Relaxed structures from a DFT study of the coincidence interface of Cu(001) with TiN(001)

They can include metastable forms and reference structures, such as a clean host or a free molecule. Learned potentials proposed many of the starting structures, and made any amorphous part.

A slab (Cu65N36Ti36), relaxed in r2SCAN with the first 18 atoms held:
137
Lattice="-7.5849 5.0566 0 -5.0566 -7.5849 0 0 0 28.6222" pbc="T T F"
Ti -5.476 -5.48 22.624
Ti -8.005 -3.794 22.624
N -5.898 -3.373 22.624
Ti -3.791 -2.951 22.624
Ti -10.533 -2.108 22.624
N -8.426 -1.687 22.624
Ti -6.319 -1.266 22.624
N -4.212 -0.844 22.624
Ti -2.105 -0.423 22.624
N -10.954 -0.002 22.624
Ti -8.847 0.42 22.624
N -6.74 0.841 22.624
Ti -4.634 1.263 22.624
N -2.527 1.684 22.624
N -9.269 2.527 22.624
Ti -7.162 2.948 22.624
N -5.055 3.37 22.624
N -7.583 5.055 22.624
Cu -5.895 -5.9 6.908
Cu -10.955 -3.371 6.912
Cu -8.426 -3.376 6.908
Cu -5.898 -3.373 6.911
Cu -3.37 -3.37 6.908
Cu -10.954 -0.847 6.913
Cu -8.426 -0.841 6.913
Cu -5.901 -0.845 6.908
Cu -3.367 -0.844 6.913
Cu -0.843 -0.845 6.912
Cu -8.426 1.682 6.912
Cu -5.896 1.684 6.912
Cu -3.372 1.684 6.913
Cu -7.159 -4.641 8.641
Cu -4.629 -4.634 8.641
Cu -12.221 -2.113 8.646
Cu -9.685 -2.109 8.645
Cu -7.167 -2.111 8.641
Cu -4.636 -2.104 8.641
Cu -2.101 -2.111 8.646
Cu -9.695 0.42 8.645
Cu -7.159 0.424 8.646
Cu -4.634 0.414 8.645
Cu -2.105 0.425 8.645
Cu -7.162 2.948 8.644
Cu -4.638 2.951 8.646
Cu -5.887 -5.893 10.437
Cu -8.418 -3.384 10.437
Cu -5.898 -3.373 10.446
Cu -3.377 -3.362 10.437
Cu -10.95 -0.855 10.448
Cu -5.909 -0.852 10.437
Cu -8.43 -0.833 10.448
Cu -3.358 -0.84 10.448
Cu -3.38 1.68 10.448
Cu -10.96 -3.37 10.452
Cu -0.844 -0.85 10.452
Cu -8.42 1.681 10.452
Cu -5.895 1.69 10.452
Cu -7.159 -4.662 12.235
Cu -4.608 -4.634 12.235
Cu -9.669 -2.142 12.228
Cu -7.187 -2.111 12.235
Cu -4.636 -2.083 12.235
Cu -4.667 0.399 12.228
Cu -2.071 0.441 12.228
Cu -9.711 0.454 12.228
Cu -7.162 2.948 12.24
Cu -12.241 -2.092 12.268
Cu -2.121 -2.131 12.268
Cu -7.139 0.404 12.268
Cu -4.617 2.971 12.268
Cu -5.898 -3.373 13.809
Cu -8.464 -0.857 13.908
Cu -10.916 -0.832 13.908
Cu -3.382 -0.806 13.908
Cu -3.357 1.646 13.908
Cu -10.948 -3.35 13.982
Cu -0.864 -0.838 13.982
Cu -8.432 1.661 13.982
Cu -5.875 1.678 13.982
Cu -5.807 -5.818 14.251
Cu -8.343 -3.464 14.251
Cu -3.453 -3.282 14.251
Cu -5.989 -0.928 14.251
N -5.495 -5.497 16.347
N -8.022 -3.775 16.347
N -3.773 -2.97 16.347
N -6.3 -1.248 16.347
Ti -5.898 -3.373 16.385
Ti -12.594 -2.538 16.419
Ti -1.676 -2.484 16.419
N -10.54 -2.109 16.427
Ti -8.463 -1.683 16.421
Ti -4.208 -0.807 16.421
N -2.104 -0.43 16.427
Ti -10.917 -0.005 16.421
N -8.84 0.421 16.427
Ti -6.786 0.849 16.419
N -4.634 1.27 16.427
Ti -2.53 1.646 16.421
Ti -5.063 3.324 16.419
N -7.162 2.948 16.462
N -7.582 -5.898 18.448
N -3.372 -5.056 18.448
N -5.898 -3.373 18.424
N -8.423 -1.689 18.448
N -4.214 -0.847 18.448
Ti -5.478 -5.476 18.481
Ti -8.001 -3.792 18.481
Ti -3.794 -2.953 18.481
N -12.637 -2.528 18.455
N -1.685 -2.527 18.455
Ti -10.532 -2.111 18.503
Ti -6.317 -1.269 18.481
Ti -2.103 -0.422 18.503
Ti -8.849 0.422 18.503
N -6.743 0.84 18.455
Ti -4.636 1.261 18.503
Ti -7.162 2.948 18.502
N -5.053 3.367 18.455
Ti -5.054 -7.581 20.56
Ti -7.58 -5.898 20.557
N -5.476 -5.477 20.618
Ti -3.372 -5.055 20.557
Ti -10.106 -4.216 20.56
N -8.002 -3.794 20.618
Ti -5.898 -3.373 20.551
N -3.794 -2.951 20.618
Ti -1.69 -2.529 20.56
N -10.532 -2.108 20.634
Ti -8.423 -1.691 20.557
N -6.319 -1.268 20.618
Ti -4.216 -0.847 20.557
N -2.105 -0.422 20.634
N -8.849 0.42 20.634
Ti -6.741 0.835 20.56
N -4.633 1.261 20.634
N -7.162 2.948 20.641

A slab (Cu65N36Ti36), relaxed in r2SCAN with the first 18 atoms held:
137
Lattice="-7.5849 5.0566 0 -5.0566 -7.5849 0 0 0 28.6222" pbc="T T F"
Ti -5.481 -5.477 22.624
N -3.374 -5.055 22.624
Ti -8.009 -3.791 22.624
N -5.902 -3.37 22.624
Ti -3.795 -2.948 22.624
N -1.688 -2.527 22.624
Ti -10.537 -2.106 22.624
N -8.43 -1.684 22.624
Ti -6.324 -1.263 22.624
N -4.217 -0.841 22.624
Ti -2.11 -0.42 22.624
N -0.003 0.001 22.624
Ti -8.852 0.423 22.624
N -6.745 0.844 22.624
Ti -4.638 1.265 22.624
N -2.531 1.687 22.624
Ti -7.166 2.951 22.624
N -5.059 3.372 22.624
Cu -5.9 -6.318 6.905
Cu -8.429 -3.792 6.905
Cu -5.903 -3.791 6.909
Cu -3.374 -3.787 6.906
Cu -10.958 -1.267 6.906
Cu -8.43 -1.263 6.909
Cu -5.904 -1.262 6.905
Cu -3.371 -1.263 6.91
Cu -0.846 -1.263 6.908
Cu -8.433 1.264 6.905
Cu -5.9 1.266 6.909
Cu -3.376 1.265 6.909
Cu -5.905 3.794 6.91
Cu -7.165 -5.062 8.637
Cu -4.631 -5.054 8.636
Cu -12.228 -2.528 8.642
Cu -9.693 -2.529 8.639
Cu -7.166 -2.527 8.637
Cu -4.64 -2.525 8.639
Cu -2.105 -2.526 8.642
Cu -9.702 0 8.636
Cu -7.168 0.008 8.637
Cu -4.635 -0.003 8.64
Cu -2.107 0.005 8.64
Cu -7.169 2.526 8.64
Cu -4.641 2.534 8.64
Cu -5.894 -6.31 10.443
Cu -8.421 -3.795 10.425
Cu -5.895 -3.803 10.441
Cu -3.376 -3.782 10.44
Cu -10.956 -1.272 10.44
Cu -8.438 -1.251 10.441
Cu -5.911 -1.259 10.425
Cu -3.358 -1.26 10.446
Cu -8.439 1.256 10.443
Cu -5.897 1.271 10.442
Cu -3.379 1.26 10.442
Cu -5.918 3.791 10.446
Cu -0.846 -1.263 10.452
Cu -7.176 -5.06 12.247
Cu -9.688 -2.562 12.21
Cu -7.166 -2.527 12.203
Cu -4.645 -2.492 12.21
Cu -7.156 0.006 12.247
Cu -4.666 -0.017 12.234
Cu -2.084 0.024 12.234
Cu -7.192 2.507 12.234
Cu -4.61 2.548 12.234
Cu -4.602 -5.067 12.251
Cu -2.1 -2.551 12.273
Cu -12.232 -2.503 12.273
Cu -9.73 0.013 12.251
Cu -5.892 -3.749 13.827
Cu -8.441 -1.305 13.827
Cu -3.387 -1.236 13.915
Cu -5.892 1.281 13.943
Cu -3.384 1.25 13.943
Cu -5.889 3.767 13.915
Cu -0.846 -1.263 13.988
Cu -5.866 -6.23 14.115
Cu -3.43 -3.729 14.071
Cu -10.902 -1.325 14.071
Cu -8.466 1.176 14.115
Cu -8.338 -3.801 14.27
Cu -5.995 -1.253 14.27
N -8.028 -3.792 16.35
N -6.304 -1.263 16.35
Ti -7.562 -5.905 16.423
N -5.495 -5.496 16.383
Ti -3.374 -5.055 16.434
Ti -5.866 -3.368 16.397
N -3.783 -2.967 16.388
Ti -1.716 -2.504 16.417
N -10.549 -2.087 16.388
Ti -8.466 -1.686 16.397
Ti -4.202 -0.785 16.419
N -2.111 -0.428 16.449
N -8.837 0.442 16.383
Ti -6.77 0.851 16.423
N -4.638 1.265 16.417
N -7.165 2.959 16.449
Ti -5.074 3.316 16.419
Ti -7.56 5.035 16.417
N -5.903 -3.369 18.433
N -8.43 -1.685 18.433
N -7.585 -5.895 18.452
Ti -5.482 -5.478 18.492
N -3.374 -5.055 18.453
Ti -8.008 -3.786 18.48
Ti -3.798 -2.947 18.494
N -1.691 -2.526 18.453
Ti -10.534 -2.107 18.494
Ti -6.325 -1.268 18.48
N -4.218 -0.841 18.45
Ti -2.107 -0.421 18.5
N 0 0 18.453
Ti -8.851 0.424 18.492
N -6.748 0.841 18.452
Ti -4.638 1.265 18.507
Ti -7.169 2.952 18.5
N -5.058 3.372 18.45
Ti -5.055 -7.58 20.56
Ti -7.586 -5.892 20.56
N -5.48 -5.475 20.626
Ti -3.374 -5.055 20.558
Ti -10.11 -4.214 20.56
N -8.007 -3.789 20.615
Ti -5.903 -3.367 20.556
N -3.798 -2.947 20.627
Ti -1.692 -2.531 20.56
N -10.535 -2.107 20.627
Ti -8.43 -1.688 20.556
N -6.326 -1.265 20.615
Ti -4.222 -0.84 20.56
N -2.109 -0.419 20.637
N -8.852 0.421 20.626
Ti -6.746 0.838 20.56
N -4.638 1.265 20.632
N -7.167 2.95 20.637

A slab (Cu66N36Ti36), relaxed in r2SCAN with the first 18 atoms held:
138
Lattice="-7.5849 5.0566 0 -5.0566 -7.5849 0 0 0 28.6222" pbc="T T F"
Ti -5.48 -5.479 22.624
N -3.373 -5.058 22.624
Ti -8.008 -3.793 22.624
N -5.901 -3.372 22.624
Ti -3.794 -2.951 22.624
N -1.687 -2.529 22.624
Ti -10.536 -2.108 22.624
N -8.43 -1.686 22.624
Ti -6.323 -1.265 22.624
N -4.216 -0.844 22.624
Ti -2.109 -0.422 22.624
N -0.002 -0.001 22.624
Ti -8.851 0.42 22.624
N -6.744 0.842 22.624
Ti -4.637 1.263 22.624
N -2.53 1.685 22.624
Ti -7.165 2.949 22.624
N -5.059 3.37 22.624
Cu -6.325 -5.059 6.769
Cu -3.79 -5.054 6.798
Cu -11.372 -2.528 6.791
Cu -8.857 -2.535 6.806
Cu -6.328 -2.529 6.793
Cu -3.793 -2.526 6.807
Cu -8.852 -0.005 6.807
Cu -6.318 -0.001 6.793
Cu -3.788 0.005 6.806
Cu -1.273 -0.003 6.791
Cu -8.856 2.524 6.798
Cu -6.32 2.529 6.769
Cu -3.794 2.527 6.774
Cu -5.073 -6.316 8.507
Cu -10.113 -3.822 8.531
Cu -7.588 -3.817 8.524
Cu -5.081 -3.804 8.516
Cu -2.53 -3.793 8.535
Cu -10.129 -1.276 8.542
Cu -7.585 -1.269 8.524
Cu -5.06 -1.261 8.524
Cu -2.517 -1.254 8.542
Cu -7.564 1.274 8.516
Cu -5.057 1.287 8.524
Cu -2.532 1.292 8.531
Cu -7.572 3.786 8.507
Cu -3.87 -5.083 10.312
Cu -11.406 -2.597 10.305
Cu -8.844 -2.582 10.288
Cu -6.327 -2.551 10.312
Cu -3.805 -2.55 10.289
Cu -8.84 0.02 10.289
Cu -6.318 0.02 10.312
Cu -3.802 0.051 10.288
Cu -1.239 0.067 10.305
Cu -8.775 2.552 10.312
Cu -6.367 -5.052 10.409
Cu -6.278 2.522 10.409
Cu -3.794 2.527 10.436
Cu -10.14 -1.384 11.9
Cu -2.506 -1.147 11.9
Cu -2.53 -3.793 11.972
Cu -5.061 -1.366 12.047
Cu -7.585 -1.164 12.047
Cu -7.607 -3.676 12.138
Cu -5.038 1.146 12.138
Cu -5.113 -6.34 12.186
Cu -5.048 -3.856 12.249
Cu -7.597 1.326 12.249
Cu -7.532 3.81 12.186
Cu -10.033 -4.035 12.637
Cu -2.613 1.505 12.637
Cu -1.686 -2.413 13.685
Cu -10.959 -0.117 13.685
Cu -8.915 -2.016 13.803
Cu -3.731 -0.515 13.803
Cu -6.346 -2.48 13.85
Cu -6.299 -0.05 13.85
Cu -11.379 -2.454 13.975
Cu -1.267 -0.076 13.975
Cu -5.702 -5.238 14.375
Cu -3.974 -2.941 14.397
Cu -8.672 0.411 14.397
Cu -6.944 2.707 14.375
Cu -8.022 -4.15 14.479
Cu -4.623 1.62 14.479
N -5.489 -5.47 16.4
Ti -10.13 -4.131 16.41
N -8.019 -3.794 16.433
Ti -5.916 -3.353 16.424
N -3.801 -2.947 16.396
Ti -1.69 -2.488 16.369
N -10.549 -2.112 16.398
Ti -8.384 -1.678 16.383
N -6.323 -1.265 16.426
Ti -4.262 -0.852 16.383
N -2.096 -0.418 16.398
Ti -10.955 -0.042 16.369
Ti -0.002 -0.001 16.409
N -8.844 0.417 16.396
Ti -6.729 0.823 16.424
N -4.626 1.264 16.433
Ti -2.515 1.601 16.41
N -7.156 2.94 16.4
N -3.372 -5.056 18.432
N -10.117 -4.21 18.448
N -1.688 -2.531 18.432
N -8.43 -1.683 18.443
N -4.216 -0.847 18.443
N -0.002 -0.001 18.449
N -2.529 1.68 18.448
Ti -5.479 -5.477 18.484
Ti -8.014 -3.798 18.482
N -5.901 -3.375 18.455
Ti -3.787 -2.954 18.476
Ti -10.533 -2.096 18.501
Ti -6.323 -1.265 18.515
Ti -2.112 -0.434 18.501
Ti -8.858 0.424 18.476
N -6.744 0.844 18.455
Ti -4.631 1.268 18.482
Ti -7.167 2.947 18.484
N -5.479 -5.478 20.618
Ti -10.118 -4.205 20.565
N -8.008 -3.796 20.62
Ti -5.9 -3.369 20.564
N -3.793 -2.955 20.613
Ti -1.69 -2.523 20.565
N -10.535 -2.106 20.625
Ti -8.428 -1.682 20.567
N -6.323 -1.265 20.632
Ti -4.217 -0.848 20.567
N -2.11 -0.425 20.625
Ti -10.955 -0.007 20.565
Ti -0.002 -0.001 20.562
N -8.852 0.425 20.613
Ti -6.745 0.839 20.564
N -4.638 1.266 20.62
Ti -2.527 1.675 20.565
N -7.166 2.947 20.618

A slab (Cu63N36Ti36), relaxed in r2SCAN with the first 18 atoms held:
135
Lattice="-7.5849 5.0566 0 -5.0566 -7.5849 0 0 0 28.6222" pbc="T T F"
Ti -5.472 -5.484 22.624
Ti -8 -3.798 22.624
N -5.893 -3.377 22.624
Ti -3.786 -2.955 22.624
Ti -10.528 -2.112 22.624
N -8.421 -1.691 22.624
Ti -6.314 -1.27 22.624
N -4.207 -0.848 22.624
Ti -2.101 -0.427 22.624
N -10.95 -0.006 22.624
Ti -8.843 0.416 22.624
N -6.736 0.837 22.624
Ti -4.629 1.259 22.624
N -2.522 1.68 22.624
N -9.264 2.523 22.624
Ti -7.157 2.944 22.624
N -5.05 3.366 22.624
N -7.579 5.051 22.624
Cu -8.771 -4.413 7.083
Cu -6.224 -4.415 7.067
Cu -3.678 -4.393 7.106
Cu -11.294 -1.884 7.08
Cu -8.762 -1.862 7.079
Cu -3.677 -1.868 7.11
Cu -6.214 -1.844 7.068
Cu -3.71 0.65 7.097
Cu -1.179 0.627 7.086
Cu -8.739 0.665 7.099
Cu -6.224 0.674 7.094
Cu -8.743 3.171 7.113
Cu -6.245 3.179 7.091
Cu -7.493 -5.681 8.796
Cu -4.967 -5.689 8.801
Cu -10.04 -3.151 8.81
Cu -7.489 -3.125 8.768
Cu -4.977 -3.122 8.789
Cu -10.018 -0.623 8.813
Cu -7.479 -0.594 8.824
Cu -4.967 -0.588 8.835
Cu -7.491 4.437 8.85
Cu -2.398 -3.133 8.855
Cu -2.429 -0.611 8.853
Cu -7.469 1.916 8.874
Cu -4.981 1.93 8.852
Cu -6.244 -4.393 10.547
Cu -3.712 -4.398 10.53
Cu -8.722 -4.397 10.561
Cu -11.305 -1.9 10.643
Cu -8.77 -1.913 10.563
Cu -3.746 -1.869 10.597
Cu -6.257 -1.848 10.62
Cu -3.679 0.68 10.635
Cu -8.701 0.61 10.66
Cu -6.23 0.692 10.724
Cu -1.174 0.661 10.655
Cu -8.682 3.166 10.685
Cu -6.243 3.209 10.74
Cu -4.98 -5.501 12.269
Cu -2.504 -3.215 12.251
Cu -2.442 -0.693 12.307
Cu -7.461 -3.332 12.379
Cu -9.918 -3.078 12.44
Cu -10.035 -0.646 12.368
Cu -4.764 2.059 12.376
Cu -5.101 -3.029 12.465
Cu -7.63 -0.94 12.489
Cu -4.963 -0.51 12.462
Cu -7.399 -5.837 12.791
Cu -7.534 4.798 12.784
Cu -6.783 1.071 13.321
Cu -8.543 2.768 13.71
Cu -3.686 -4.378 13.952
Cu -3.667 -1.93 14.076
Cu -6.133 3.238 14.057
Cu -8.532 -4.14 14.342
Cu -10.691 -1.867 14.426
Cu -6.18 -1.205 14.428
Cu -8.857 0.281 14.384
Cu -5.589 -5.748 14.522
Cu -2.028 -0.153 14.538
Cu -4.46 1.004 14.468
N -8.011 -3.798 16.305
Ti -6.756 0.902 16.342
Ti -7.59 -5.868 16.439
N -5.488 -5.469 16.437
Ti -3.363 -5.045 16.435
Ti -5.854 -3.377 16.394
N -3.781 -2.948 16.385
Ti -1.697 -2.535 16.372
N -10.53 -2.1 16.408
Ti -8.414 -1.721 16.403
N -6.32 -1.289 16.375
N -8.842 0.413 16.382
N -4.627 1.238 16.428
N -7.146 2.95 16.402
Ti -7.554 4.97 16.425
Ti -4.2 -0.866 16.453
N -2.088 -0.422 16.463
Ti -5.07 3.366 16.454
N -5.892 -3.373 18.426
N -8.418 -1.691 18.427
N -6.741 0.836 18.427
N -9.263 2.519 18.441
N -7.58 -5.901 18.459
Ti -5.471 -5.487 18.489
Ti -7.994 -3.796 18.485
Ti -3.781 -2.958 18.501
Ti -10.53 -2.102 18.497
Ti -6.321 -1.259 18.469
N -4.208 -0.852 18.466
Ti -2.094 -0.423 18.497
N -10.946 -0.004 18.461
Ti -8.831 0.416 18.471
Ti -4.641 1.246 18.496
Ti -7.164 2.927 18.509
N -5.049 3.366 18.464
N -7.575 5.045 18.454
Ti -7.581 -5.895 20.564
N -5.471 -5.486 20.619
N -7.999 -3.796 20.618
Ti -5.891 -3.374 20.559
N -3.785 -2.956 20.627
N -10.525 -2.111 20.62
Ti -8.418 -1.695 20.555
N -6.317 -1.268 20.609
Ti -4.212 -0.855 20.563
N -2.1 -0.426 20.625
Ti -10.947 -0.003 20.566
N -8.84 0.412 20.61
Ti -6.739 0.841 20.568
N -4.63 1.257 20.621
Ti -9.265 2.516 20.568
N -7.158 2.942 20.628
Ti -5.05 3.366 20.561
Ti -7.572 5.045 20.567

A slab (Cu63N36Ti36), relaxed in r2SCAN with the first 18 atoms held:
135
Lattice="-7.5849 5.0566 0 -5.0566 -7.5849 0 0 0 28.6222" pbc="T T F"
Ti -5.482 -5.478 22.624
N -3.375 -5.057 22.624
Ti -8.01 -3.793 22.624
N -5.903 -3.371 22.624
Ti -3.796 -2.95 22.624
N -1.689 -2.529 22.624
Ti -10.539 -2.107 22.624
N -8.432 -1.686 22.624
Ti -6.325 -1.265 22.624
N -4.218 -0.843 22.624
Ti -2.111 -0.422 22.624
N -0.004 0 22.624
Ti -8.853 0.421 22.624
N -6.746 0.842 22.624
Ti -4.639 1.264 22.624
N -2.532 1.685 22.624
Ti -7.167 2.949 22.624
N -5.061 3.371 22.624
Cu -6.66 -6.095 7.083
Cu -4.12 -6.089 7.055
Cu -9.181 -3.565 7.065
Cu -6.635 -3.544 7.071
Cu -4.105 -3.531 7.067
Cu -9.153 -1.009 7.107
Cu -6.624 -1.015 7.101
Cu -4.125 -1.018 7.085
Cu -1.6 -1.028 7.09
Cu -9.157 1.513 7.117
Cu -6.641 1.492 7.11
Cu -4.143 1.488 7.077
Cu -6.659 4 7.069
Cu -5.374 -7.356 8.796
Cu -7.935 -4.828 8.783
Cu -5.378 -4.809 8.781
Cu -10.457 -2.323 8.775
Cu -7.891 -2.308 8.791
Cu -5.359 -2.286 8.841
Cu -2.864 -2.261 8.831
Cu -10.467 0.249 8.786
Cu -2.884 0.232 8.831
Cu -5.379 2.751 8.839
Cu -5.362 0.232 8.877
Cu -7.869 0.254 8.856
Cu -7.901 2.785 8.852
Cu -9.199 -1.055 10.449
Cu -6.675 -6.083 10.502
Cu -4.139 -6.093 10.605
Cu -9.166 -3.586 10.611
Cu -6.662 -3.581 10.574
Cu -4.12 -3.583 10.647
Cu -9.244 1.544 10.56
Cu -6.572 -1.046 10.664
Cu -4.096 -1.011 10.743
Cu -1.552 -0.964 10.651
Cu -6.588 1.508 10.691
Cu -4.144 1.488 10.732
Cu -6.61 4.052 10.659
Cu -8.133 0.187 12.125
Cu -5.56 -5.005 12.286
Cu -10.288 -2.129 12.275
Cu -7.896 2.751 12.321
Cu -7.805 -2.318 12.37
Cu -2.801 -2.249 12.43
Cu -7.968 -4.8 12.457
Cu -5.38 -2.602 12.501
Cu -2.559 0.435 12.457
Cu -5.377 3.065 12.714
Cu -5.126 -7.461 12.833
Cu -10.771 0.257 12.797
Cu -4.428 -0.636 13.438
Cu -6.406 0.918 13.49
Cu -8.903 -0.961 14
Cu -8.996 1.485 14.047
Cu -4.212 1.604 14.327
Cu -8.348 -3.511 14.443
Cu -6.495 -1.478 14.408
Cu -1.97 -0.874 14.377
Cu -5.099 -5.544 14.477
Cu -3.911 -2.985 14.465
Cu -10.811 -2.322 14.539
Cu -7.133 3.132 14.521
Ti -4.231 -0.806 16.329
Ti -6.774 0.835 16.344
Ti -7.568 -5.898 16.413
N -5.502 -5.481 16.375
N -8.002 -3.784 16.394
Ti -5.914 -3.386 16.423
N -3.803 -2.953 16.419
N -6.332 -1.267 16.393
N -2.104 -0.427 16.359
Ti -10.873 0.01 16.4
Ti -0.043 0.003 16.441
N -8.85 0.427 16.394
N -4.623 1.277 16.35
Ti -5.06 3.338 16.435
N -10.545 -2.108 16.463
Ti -8.432 -1.673 16.456
Ti -9.273 2.509 16.457
N -7.155 2.946 16.458
N -3.37 -5.053 18.444
N -5.901 -3.37 18.441
N -4.22 -0.839 18.42
N -6.742 0.84 18.43
N -2.533 1.684 18.434
Ti -5.465 -5.476 18.486
Ti -8.012 -3.794 18.497
Ti -3.807 -2.938 18.48
N -1.69 -2.529 18.469
Ti -10.546 -2.111 18.5
N -8.426 -1.685 18.473
Ti -6.307 -1.255 18.478
Ti -2.129 -0.425 18.491
N -0.009 -0.001 18.46
Ti -8.843 0.421 18.513
Ti -4.642 1.25 18.472
Ti -7.157 2.944 18.501
N -5.057 3.362 18.457
N -5.479 -5.476 20.618
Ti -3.37 -5.055 20.566
N -8.008 -3.794 20.621
Ti -5.904 -3.373 20.56
N -3.798 -2.947 20.614
Ti -1.691 -2.528 20.563
N -10.539 -2.11 20.625
Ti -8.425 -1.684 20.567
N -6.319 -1.265 20.612
Ti -4.216 -0.835 20.569
N -2.113 -0.422 20.617
Ti -0.013 0.005 20.565
N -8.85 0.422 20.631
Ti -6.745 0.835 20.57
N -4.639 1.262 20.611
Ti -2.531 1.682 20.556
N -7.165 2.948 20.623
Ti -5.052 3.363 20.566

A slab (Cu67N36Ti36), relaxed in r2SCAN with the first 18 atoms held:
139
Lattice="-7.5849 5.0566 0 -5.0566 -7.5849 0 0 0 28.6222" pbc="T T F"
N -7.573 -5.9 22.624
Ti -5.466 -5.479 22.624
N -10.102 -4.215 22.624
Ti -7.995 -3.793 22.624
N -5.888 -3.372 22.624
Ti -3.781 -2.951 22.624
N -12.63 -2.529 22.624
Ti -10.523 -2.108 22.624
N -8.416 -1.686 22.624
Ti -6.309 -1.265 22.624
N -4.202 -0.844 22.624
Ti -2.095 -0.422 22.624
N -10.944 -0.001 22.624
Ti -8.838 0.421 22.624
N -6.731 0.842 22.624
Ti -4.624 1.263 22.624
N -9.259 2.527 22.624
Ti -7.152 2.949 22.624
Cu -3.936 -5.668 6.609
Cu -6.478 -5.64 6.632
Cu -11.499 -3.134 6.598
Cu -8.968 -3.133 6.602
Cu -6.46 -3.099 6.628
Cu -3.928 -3.112 6.639
Cu -8.96 -0.626 6.588
Cu -3.924 -0.599 6.619
Cu -1.399 -0.578 6.597
Cu -6.433 1.934 6.639
Cu -3.915 1.941 6.634
Cu -8.973 1.957 6.588
Cu -6.443 -0.6 6.662
Cu -5.196 -6.937 8.331
Cu -5.228 -4.39 8.332
Cu -10.227 -1.896 8.339
Cu -10.208 0.64 8.274
Cu -7.754 0.684 8.32
Cu -7.715 3.225 8.346
Cu -7.729 -4.332 8.387
Cu -7.736 -1.879 8.406
Cu -5.179 -1.861 8.391
Cu -2.631 -1.832 8.359
Cu -2.672 0.644 8.372
Cu -5.142 0.675 8.357
Cu -5.163 3.225 8.369
Cu -3.943 -5.693 10.03
Cu -3.835 -3.223 9.977
Cu -6.484 -0.523 10.022
Cu -6.529 -5.666 10.077
Cu -6.445 1.947 10.052
Cu -11.472 -3.14 10.211
Cu -9.068 -0.632 10.178
Cu -1.31 -0.538 10.224
Cu -8.962 1.976 10.179
Cu -3.902 1.998 10.154
Cu -6.392 -3.091 10.338
Cu -3.935 -0.651 10.319
Cu -8.993 -3.086 10.367
Cu -5.263 -4.993 11.89
Cu -7.87 0.538 11.865
Cu -5.17 0.993 11.87
Cu -10.643 -1.699 12.029
Cu -10.278 0.748 12.038
Cu -7.386 2.992 11.984
Cu -7.749 -4.399 12.07
Cu -4.45 -2.657 12.084
Cu -2.332 -1.635 12.087
Cu -2.64 0.744 12.083
Cu -6.292 -1.248 12.196
Cu -10.134 -4.112 12.725
Cu -8.413 -2.066 12.776
Cu -5.233 -7.431 12.909
Cu -4.324 -0.687 13.463
Cu -6.018 -3.4 13.59
Cu -6.581 1.027 13.741
Cu -8.878 2.11 13.672
Cu -6.628 -5.695 13.928
Cu -4.05 -5.277 13.859
Cu -4.2 1.576 14.245
Cu -8.974 -0.152 14.265
Cu -3.649 -2.883 14.42
Cu -10.42 -2.269 14.446
Cu -2.061 -0.553 14.405
Cu -6.972 3.336 14.441
Cu -8.216 -3.761 14.502
Cu -6.582 -1.282 14.54
Ti -5.056 -7.504 16.387
Ti -7.564 -5.899 16.419
N -5.467 -5.479 16.414
Ti -5.872 -3.435 16.361
N -3.778 -2.95 16.393
N -10.525 -2.113 16.438
N -6.307 -1.265 16.44
Ti -4.21 -0.806 16.362
N -2.089 -0.422 16.4
Ti -10.927 -0.002 16.407
N -8.846 0.405 16.39
Ti -6.751 0.854 16.372
N -4.61 1.272 16.366
Ti -9.231 2.506 16.38
N -7.142 2.957 16.403
Ti -5.051 3.337 16.432
N -8.004 -3.783 16.456
Ti -8.445 -1.7 16.452
N -5.882 -3.373 18.436
N -12.633 -2.525 18.438
N -4.2 -0.842 18.426
N -6.731 0.842 18.435
N -9.258 2.528 18.435
N -7.574 -5.903 18.456
Ti -5.464 -5.471 18.51
N -10.104 -4.219 18.457
Ti -7.986 -3.794 18.502
Ti -3.783 -2.941 18.474
Ti -10.536 -2.114 18.502
N -8.418 -1.687 18.466
Ti -6.3 -1.27 18.482
Ti -2.093 -0.43 18.479
N -10.942 0.003 18.451
Ti -8.831 0.425 18.499
Ti -4.63 1.255 18.493
Ti -7.158 2.955 18.487
Ti -7.574 -5.903 20.565
N -5.465 -5.478 20.63
N -7.994 -3.793 20.625
Ti -5.881 -3.378 20.572
N -3.779 -2.945 20.611
Ti -12.635 -2.523 20.566
N -10.524 -2.109 20.624
Ti -8.414 -1.679 20.566
N -6.307 -1.267 20.615
Ti -4.203 -0.839 20.565
N -2.097 -0.425 20.612
Ti -10.943 0.006 20.566
N -8.837 0.422 20.622
Ti -6.732 0.843 20.567
N -4.624 1.261 20.62
Ti -9.258 2.525 20.564
N -7.154 2.951 20.617
Ti -5.048 3.359 20.565
